Relaxed structures: Im-3m Cr(111) on P-62m Pd2Si(10-10)

3 cells of Cr(111) on 2 of Pd2Si(10-10), with [11-2] along [0001]; the film is strained by +3.3% and −3.4% in the plane and +0.1% along its normal. The learned potential PET-MAD placed the film on the substrate, for up to three pairs of terminations. DFT then relaxed up to 6 Å on each side of the interface, with the rest of the substrate held and the rest of the film rigid, and the same atoms of each slab alone.

The interface (Cr42Pd36Si18), relaxed in r2SCAN+rVV10:
96
Lattice="-6.9835 0 0 -3.4917 -6.4656 0 0 0 40.96" pbc="T T F"
Pd -8.729 -4.751 6.7
Pd -5.238 -4.751 6.7
Si -6.982 -3.115 6.762
Si -3.49 -3.115 6.762
Pd -6.982 -0.562 7.024
Pd -3.49 -0.562 7.024
Pd -5.237 -2.337 8.201
Pd -1.746 -2.337 8.201
Si -8.727 -6.376 8.536
Si -5.236 -6.376 8.536
Pd -6.984 -4.45 8.949
Pd -3.492 -4.45 8.949
Pd -6.983 -1.307 10.13
Pd -3.491 -1.307 10.13
Si -8.726 -3.229 10.45
Si -5.234 -3.229 10.45
Pd -8.73 -5.623 10.806
Pd -5.238 -5.623 10.806
Pd -6.983 -3.922 12.296
Pd -3.492 -3.922 12.296
Pd -5.238 -1.712 12.296
Pd -1.746 -1.712 12.296
Si -3.492 0 12.296
Si 0 0 12.296
Pd -8.729 -5.609 13.779
Pd -5.238 -5.609 13.779
Si -5.238 -3.233 14.162
Si -1.746 -3.233 14.162
Pd -6.983 -1.272 14.499
Pd -3.492 -1.272 14.499
Pd -6.983 -4.505 15.692
Pd -3.492 -4.505 15.692
Si -5.238 0 16.029
Si -1.746 0 16.029
Pd -5.238 -2.377 16.412
Pd -1.746 -2.377 16.412
Pd -8.751 -4.853 17.84
Pd -6.952 -0.676 17.75
Pd -3.486 -0.676 17.819
Si -3.515 -3.25 17.855
Pd -5.205 -4.975 17.98
Si -6.976 -3.165 17.956
Pd -5.111 -2.478 19.372
Si -8.572 -6.374 19.544
Pd -1.954 -2.374 19.513
Si -5.607 -6.453 19.951
Pd -7.058 -4.497 20.034
Pd -6.898 -0.774 20.619
Pd -4.513 -4.636 21.193
Pd -4.15 -0.957 21.418
Si -7.847 -2.895 21.641
Pd -8.939 -5.044 22.039
Si -5.332 -2.793 22.368
Pd -1.777 -0.649 22.43
Cr -6.511 -4.909 23.128
Cr -2.937 -2.87 23.24
Cr -6.339 -0.706 23.297
Cr -4.103 -4.978 23.954
Cr -7.546 -2.792 24.066
Cr -4.058 -0.68 24.072
Cr -8.75 -4.979 24.895
Cr -5.251 -2.836 24.932
Cr -1.755 -0.655 24.987
Cr -6.427 -4.97 25.739
Cr -2.926 -2.832 25.753
Cr -6.418 -0.662 25.771
Cr -4.103 -4.97 26.604
Cr -7.592 -2.821 26.623
Cr -4.105 -0.669 26.623
Cr -8.766 -4.975 27.457
Cr -5.273 -2.822 27.463
Cr -1.784 -0.662 27.475
Cr -6.443 -4.974 28.316
Cr -2.951 -2.821 28.321
Cr -6.443 -0.663 28.323
Cr -4.119 -4.974 29.172
Cr -7.61 -2.819 29.172
Cr -4.119 -0.664 29.172
Cr -8.774 -4.974 30.024
Cr -5.282 -2.819 30.024
Cr -1.791 -0.664 30.024
Cr -6.446 -4.974 30.876
Cr -2.955 -2.819 30.876
Cr -6.446 -0.664 30.876
Cr -4.119 -4.974 31.729
Cr -7.61 -2.819 31.729
Cr -4.119 -0.664 31.729
Cr -8.774 -4.974 32.581
Cr -5.282 -2.819 32.581
Cr -1.791 -0.664 32.581
Cr -6.446 -4.974 33.433
Cr -2.955 -2.819 33.433
Cr -6.446 -0.664 33.433
Cr -4.119 -4.974 34.285
Cr -7.61 -2.819 34.285
Cr -4.119 -0.664 34.285

The strained slab of Im-3m Cr(111) alone (Cr42), relaxed in r2SCAN+rVV10:
42
Lattice="-6.9835 0 0 -3.4917 -6.4656 0 0 0 25.6" pbc="T T F"
Cr -6.428 -4.965 7.257
Cr -2.936 -2.81 7.257
Cr -6.428 -0.655 7.257
Cr -4.08 -4.965 8.188
Cr -7.572 -2.81 8.188
Cr -4.08 -0.655 8.188
Cr -8.736 -4.965 8.898
Cr -5.244 -2.81 8.898
Cr -1.753 -0.655 8.898
Cr -6.422 -4.966 9.828
Cr -2.93 -2.81 9.828
Cr -6.422 -0.655 9.828
Cr -4.093 -4.966 10.674
Cr -7.585 -2.811 10.674
Cr -4.093 -0.655 10.674
Cr -8.758 -4.966 11.517
Cr -5.266 -2.811 11.517
Cr -1.775 -0.655 11.517
Cr -6.432 -4.966 12.377
Cr -2.941 -2.811 12.377
Cr -6.432 -0.656 12.377
Cr -4.109 -4.966 13.226
Cr -7.601 -2.811 13.226
Cr -4.109 -0.656 13.226
Cr -8.765 -4.966 14.078
Cr -5.273 -2.811 14.078
Cr -1.781 -0.656 14.078
Cr -6.437 -4.966 14.931
Cr -2.945 -2.811 14.931
Cr -6.437 -0.656 14.931
Cr -4.109 -4.966 15.783
Cr -7.601 -2.811 15.783
Cr -4.109 -0.656 15.783
Cr -8.765 -4.966 16.635
Cr -5.273 -2.811 16.635
Cr -1.781 -0.656 16.635
Cr -6.437 -4.966 17.487
Cr -2.945 -2.811 17.487
Cr -6.437 -0.656 17.487
Cr -4.109 -4.966 18.34
Cr -7.601 -2.811 18.34
Cr -4.109 -0.656 18.34

The interface (Cr42Pd36Si18), relaxed in r2SCAN+rVV10:
96
Lattice="-6.9835 0 0 -3.4917 -6.4656 0 0 0 40.96" pbc="T T F"
Pd -6.987 -1.686 6.608
Pd -3.495 -1.686 6.608
Si -8.73 -3.296 6.868
Si -5.239 -3.296 6.868
Pd -8.732 -5.698 7.083
Pd -5.24 -5.698 7.083
Pd -6.985 -3.973 8.571
Pd -3.493 -3.973 8.571
Si -6.986 -0.01 8.55
Si -3.494 -0.01 8.55
Pd -5.24 -1.694 8.738
Pd -1.748 -1.694 8.738
Pd -8.731 -5.607 10.085
Pd -5.239 -5.607 10.085
Si -8.722 -3.257 10.509
Si -5.23 -3.257 10.509
Pd -6.984 -1.218 10.877
Pd -3.492 -1.218 10.877
Pd -6.983 -4.505 12.001
Pd -3.492 -4.505 12.001
Si -5.238 0 12.338
Si -1.746 0 12.338
Pd -5.238 -2.377 12.721
Pd -1.746 -2.377 12.721
Pd -8.729 -4.945 14.204
Pd -5.238 -4.945 14.204
Si -6.983 -3.233 14.204
Si -3.492 -3.233 14.204
Pd -6.983 -0.689 14.204
Pd -3.492 -0.689 14.204
Pd -5.238 -2.377 15.687
Pd -1.746 -2.377 15.687
Si -5.238 0 16.07
Si -1.746 0 16.07
Pd -6.983 -4.505 16.407
Pd -3.492 -4.505 16.407
Pd -7.017 -1.421 17.707
Pd -3.442 -1.344 17.739
Si -8.697 -3.222 17.889
Si -5.215 -3.187 17.978
Pd -8.73 -5.69 18.315
Pd -5.237 -5.649 18.269
Pd -3.358 -3.667 19.425
Pd -7.071 -3.835 19.615
Si -7.001 -0.175 19.713
Si -7.031 -6.314 19.947
Pd -5.195 -1.69 20.015
Pd -4.954 -5.31 20.949
Pd -9.164 -5.341 21.27
Pd -2.671 -1.658 21.315
Si -5.987 -3.244 21.721
Pd -7.088 -1.153 22.054
Si -3.455 -3.611 22.405
Pd -6.922 -5.679 22.549
Cr -4.642 -1.44 23.196
Cr -8.043 -3.396 23.275
Cr -4.487 -5.628 23.467
Cr -9.172 -5.61 24.085
Cr -2.233 -1.316 24.053
Cr -5.676 -3.523 24.152
Cr -3.368 -3.461 24.993
Cr -6.869 -1.319 24.977
Cr -6.869 -5.632 25.08
Cr -8.032 -3.46 25.822
Cr -4.548 -1.32 25.809
Cr -4.534 -5.631 25.875
Cr -9.205 -5.619 26.694
Cr -5.707 -3.466 26.702
Cr -2.221 -1.322 26.687
Cr -3.388 -3.465 27.541
Cr -6.88 -1.314 27.537
Cr -6.885 -5.623 27.558
Cr -4.564 -5.623 28.407
Cr -8.057 -3.465 28.398
Cr -4.565 -1.312 28.395
Cr -9.239 -5.622 29.252
Cr -5.747 -3.467 29.252
Cr -2.255 -1.312 29.252
Cr -6.911 -5.622 30.104
Cr -3.419 -3.467 30.104
Cr -6.911 -1.312 30.104
Cr -4.583 -5.622 30.956
Cr -8.075 -3.467 30.956
Cr -4.583 -1.312 30.956
Cr -9.239 -5.622 31.809
Cr -5.747 -3.467 31.809
Cr -2.255 -1.312 31.809
Cr -6.911 -5.622 32.661
Cr -3.419 -3.467 32.661
Cr -6.911 -1.312 32.661
Cr -4.583 -5.622 33.513
Cr -8.075 -3.467 33.513
Cr -4.583 -1.312 33.513
Cr -9.239 -5.622 34.365
Cr -5.747 -3.467 34.365
Cr -2.255 -1.312 34.365

The interface (Cr42Pd36Si18), relaxed in r2SCAN+rVV10:
96
Lattice="-6.9835 0 0 -3.4917 -6.4656 0 0 0 40.96" pbc="T T F"
Pd -5.242 -2.393 6.574
Pd -1.75 -2.393 6.574
Si -5.237 -0.017 6.993
Si -1.745 -0.017 6.993
Pd -6.984 -4.671 7.243
Pd -3.492 -4.671 7.243
Pd -6.984 -1.187 8.409
Pd -3.493 -1.187 8.409
Si -5.232 -3.221 8.71
Si -1.74 -3.221 8.71
Pd -8.73 -5.565 9.228
Pd -5.239 -5.565 9.228
Pd -5.237 -1.714 10.597
Pd -1.746 -1.714 10.597
Pd -6.984 -3.885 10.68
Pd -3.492 -3.885 10.68
Si -6.984 -0.007 10.655
Si -3.492 -0.007 10.655
Pd -8.729 -5.609 12.105
Pd -5.238 -5.609 12.105
Si -5.238 -3.233 12.488
Si -1.746 -3.233 12.488
Pd -6.983 -1.272 12.825
Pd -3.492 -1.272 12.825
Pd -6.983 -4.505 14.018
Pd -3.492 -4.505 14.018
Si -5.238 0 14.354
Si -1.746 0 14.354
Pd -5.238 -2.377 14.738
Pd -1.746 -2.377 14.738
Pd -8.729 -4.945 16.221
Pd -5.238 -4.945 16.221
Si -6.983 -3.233 16.221
Si -3.492 -3.233 16.221
Pd -6.983 -0.689 16.221
Pd -3.492 -0.689 16.221
Pd -1.751 -2.417 17.635
Pd -5.272 -2.395 17.732
Si -5.097 -6.435 18.079
Si -8.886 -6.446 18.223
Pd -3.462 -4.547 18.369
Pd -7.032 -4.53 18.502
Pd -3.446 -0.877 19.211
Pd -7.197 -1.323 19.567
Si -4.984 -3.444 19.849
Si -1.868 -3.214 19.9
Pd -5.054 -5.671 20.481
Pd -9.016 -5.425 20.65
Pd -5.124 -1.546 21.18
Pd -6.857 -3.767 21.342
Pd -2.343 -1.641 21.641
Pd -3.936 -3.888 22.279
Si -7.313 -6.039 22.367
Si -7.162 -1.664 22.587
Cr -4.956 -6.066 23.335
Cr -8.537 -3.856 23.36
Cr -4.823 -1.744 23.551
Cr -9.583 -6.061 24.035
Cr -6.129 -3.878 24.086
Cr -2.569 -1.698 24.251
Cr -7.28 -6.009 25.011
Cr -3.794 -3.9 25.053
Cr -7.259 -1.721 25.066
Cr -4.946 -6.018 25.852
Cr -8.449 -3.884 25.86
Cr -4.943 -1.721 25.91
Cr -9.613 -6.034 26.709
Cr -6.131 -3.877 26.716
Cr -2.627 -1.713 26.744
Cr -7.295 -6.027 27.571
Cr -3.805 -3.876 27.578
Cr -7.295 -1.718 27.583
Cr -4.969 -6.026 28.425
Cr -8.463 -3.875 28.428
Cr -4.969 -1.719 28.437
Cr -9.624 -6.029 29.282
Cr -6.132 -3.874 29.282
Cr -2.641 -1.718 29.282
Cr -7.296 -6.029 30.134
Cr -3.804 -3.874 30.134
Cr -7.296 -1.718 30.134
Cr -4.968 -6.029 30.986
Cr -8.46 -3.874 30.986
Cr -4.968 -1.718 30.986
Cr -9.624 -6.029 31.838
Cr -6.132 -3.874 31.838
Cr -2.641 -1.718 31.838
Cr -7.296 -6.029 32.691
Cr -3.804 -3.874 32.691
Cr -7.296 -1.718 32.691
Cr -4.968 -6.029 33.543
Cr -8.46 -3.874 33.543
Cr -4.968 -1.718 33.543
Cr -9.624 -6.029 34.395
Cr -6.132 -3.874 34.395
Cr -2.641 -1.718 34.395
